Relaxed structures from a DFT study of these cases:
- bulk wurtzite Al0.67Sc0.33N; ordered alloy with zigzag chains of the rarer cation, stress-free
- bulk CsCl-type CoAl; stress-free
- a shorted capacitor of wurtzite Al0.67Sc0.33N (0001) between Co-ended CoAl(001) electrodes; 8 cation planes thick, ordered alloy with zigzag chains of the rarer cation, CsCl-type CoAl strained to fit the film, abrupt single-domain model

They can include metastable forms, forms that only their symmetry keeps from distorting, and reference structures, such as a clean host or a free molecule. Many lattices were held, and may come from another functional. Learned potentials proposed many of the starting structures, and made any amorphous part.

A periodic stack of film and electrode (78 Al, 40 Co, 72 N and 24 Sc atoms), relaxed in r2SCAN+rVV10 with its third lattice vector free:
214
Lattice="5.6364 0 0 -2.8182 14.7152 0 1.3224 -2.4441 29.3337" pbc="T T T"
Al 2.806 1.634 0.019
Al -0.014 3.279 0.019
Al 2.855 8.136 -0.002
N 2.876 1.761 1.917
N 0.058 3.151 1.917
N 0.116 6.716 1.87
N 2.909 8.01 1.88
N 2.914 11.618 1.877
N 0.121 12.909 1.866
N 5.478 0.011 2.103
N 2.656 4.903 2.108
N -0.139 9.812 2.128
Sc 1.939 -0.031 2.33
Sc 4.754 4.941 2.332
Sc 1.952 9.816 2.329
Al 4.663 1.693 2.466
Al 1.843 3.219 2.468
Al 1.866 6.586 2.48
Al -0.946 8.133 2.455
Al -0.942 11.494 2.454
Al 1.871 13.042 2.477
N -1.041 8.023 4.346
N -1.034 11.604 4.343
N 4.596 1.79 4.356
N 1.776 3.122 4.359
N 1.778 6.696 4.362
N 1.787 12.933 4.358
N 2.021 -0.005 4.558
N -0.805 4.914 4.564
N 2.025 9.818 4.552
Sc 5.566 0.01 4.796
Sc 2.74 4.904 4.798
Sc -0.072 9.814 4.775
Al 2.821 1.681 4.917
Al 0 3.23 4.92
Al 0.001 6.591 4.931
Al 2.823 8.135 4.926
Al 2.832 11.498 4.927
Al 0.011 13.034 4.929
N 2.902 1.788 6.81
N 0.081 3.123 6.814
N 0.072 6.693 6.818
N 2.891 8.035 6.814
N 2.908 11.602 6.816
N 0.091 12.929 6.815
N 5.489 0.005 7.008
N 2.658 4.911 7.022
N -0.157 9.812 7.008
Sc 1.942 0.002 7.253
Sc 4.749 4.902 7.254
Sc 1.929 9.824 7.254
Al 4.678 1.68 7.382
Al 1.859 3.224 7.382
Al 1.85 6.593 7.379
Al -0.969 8.137 7.379
Al -0.953 11.493 7.386
Al 1.867 13.045 7.384
N 4.609 1.776 9.273
N 1.791 3.123 9.277
N 1.762 6.697 9.269
N -1.056 8.031 9.269
N -1.024 11.597 9.279
N 1.795 12.949 9.275
N 2.032 0.003 9.463
N 4.821 4.893 9.478
N 2.003 9.833 9.477
Sc 5.591 0.006 9.74
Sc 2.732 4.917 9.72
Sc -0.084 9.806 9.73
Al 2.834 1.677 9.846
Al 0.011 3.217 9.838
Al -0.018 6.582 9.827
Al 2.8 8.145 9.829
Al 2.831 11.508 9.84
Al 0.018 13.046 9.847
N 2.92 1.783 11.739
N 0.099 3.11 11.726
N 0.039 6.674 11.709
N 2.858 8.053 11.71
N 2.918 11.616 11.727
N 0.102 12.942 11.74
N 5.537 0.006 11.966
N 2.646 4.938 11.977
N -0.171 9.787 11.98
Sc 4.755 4.878 12.173
Sc 1.938 9.849 12.178
Sc 1.983 0.005 12.26
Al 4.699 1.676 12.317
Al 1.868 3.222 12.309
Al 1.806 6.633 12.286
Al -1.012 8.093 12.288
Al -0.949 11.504 12.31
Al 1.882 13.05 12.317
N 4.623 1.771 14.193
N 1.804 3.132 14.197
N 1.676 6.793 14.171
N 4.494 7.933 14.171
N -1.014 11.594 14.197
N 1.805 12.955 14.193
N 4.824 4.827 14.392
N 2.006 9.899 14.394
Sc 2.705 5.001 14.536
Sc -0.113 9.725 14.538
N 2.108 0.005 14.562
Sc 5.595 0.006 14.681
Al 2.881 1.755 14.838
Al 0.038 3.176 14.771
Al -0.07 6.524 14.759
Al 2.749 8.202 14.762
Al 2.856 11.551 14.772
Al 0.063 12.971 14.837
N -0.226 9.556 16.648
N 2.98 2.027 16.729
N 0.157 3.019 16.671
N 2.592 5.17 16.65
N -0.051 6.528 16.656
N 2.767 8.2 16.66
N 2.977 11.71 16.671
N 0.164 12.697 16.727
N 5.518 0.007 16.786
Sc 2.025 0.002 17.026
Sc 4.596 4.697 16.976
Sc 1.777 10.033 16.976
Al 1.86 3.521 17.123
Al 1.721 6.767 17.141
Al 4.54 7.96 17.142
Al -0.958 11.204 17.124
Al 4.702 1.606 17.3
Al 1.884 13.123 17.301
Co 5.79 0.01 18.842
Co 3.091 2.724 18.846
Co 0.224 2.958 18.811
Co 2.965 5.719 18.777
Co 0.127 5.991 18.77
Co 2.947 8.744 18.773
Co 0.146 9.021 18.772
Co 3.045 11.775 18.81
Co 0.271 12.009 18.844
Co 3.137 0.011 19.052
Al 1.603 4.381 20.09
Al 4.438 4.382 20.087
Al 1.574 7.363 20.069
Al 4.396 7.374 20.07
Al -1.213 10.354 20.092
Al 1.618 10.352 20.084
Al 4.512 -1.478 20.232
Al 1.603 -1.441 20.156
Al 1.602 1.461 20.156
Al 4.511 1.496 20.236
Co 3.035 2.945 21.538
Co 0.228 2.965 21.548
Co 0.199 5.9 21.476
Co 3.02 5.887 21.482
Co 0.2 8.85 21.476
Co 3.016 8.833 21.483
Co 0.216 11.792 21.54
Co 3.048 11.767 21.544
Co 3.033 0.007 21.616
Co 5.862 0.009 21.575
Al 1.626 4.446 22.901
Al 4.435 4.44 22.902
Al 1.616 7.366 22.886
Al 4.433 7.366 22.884
Al -1.197 10.288 22.905
Al 1.622 10.291 22.896
Al 1.626 -1.465 22.96
Al 4.449 -1.465 22.964
Al 1.631 1.481 22.957
Al 4.443 1.479 22.97
Co 3.038 0.006 24.344
Co 5.857 0.008 24.329
Co 0.217 2.955 24.286
Co 3.032 2.963 24.296
Co 0.206 5.924 24.26
Co 3.032 5.929 24.297
Co 0.207 8.806 24.259
Co 3.03 8.801 24.296
Co 0.215 11.776 24.288
Co 3.034 11.766 24.292
Al 1.577 4.442 25.635
Al 1.578 10.287 25.632
Al 4.44 -1.481 25.746
Al 1.619 1.496 25.746
Al 4.491 4.427 25.666
Al -1.148 10.301 25.665
Al 1.644 -1.507 25.779
Al 4.465 1.522 25.779
Al 1.626 7.364 25.784
Al 4.441 7.364 25.794
Co 5.858 -0.139 27.044
Co 3.041 0.158 27.049
Co 3.023 3.194 26.98
Co 0.236 5.817 26.993
Co 0.236 8.912 26.991
Co 3.021 11.538 26.977
Co 0.28 2.907 27.087
Co 3.017 5.702 27.105
Co 3.017 9.026 27.105
Co 0.281 11.822 27.085
N 3.095 4.28 28.613
N 3.098 10.458 28.61
N 0.305 5.609 28.824
N 0.309 9.13 28.819
N 5.895 -0.608 28.856
N 3.077 0.633 28.856
N 0.521 2.515 29.041
N 3.351 7.371 29.041
N 0.523 12.224 29.037
Sc 6.901 -2.398 29.205
Sc 4.082 2.424 29.21
Sc 1.292 7.369 29.211
Al 1.345 4.163 29.311
Al 4.18 9.049 29.33
Al 1.348 10.576 29.308
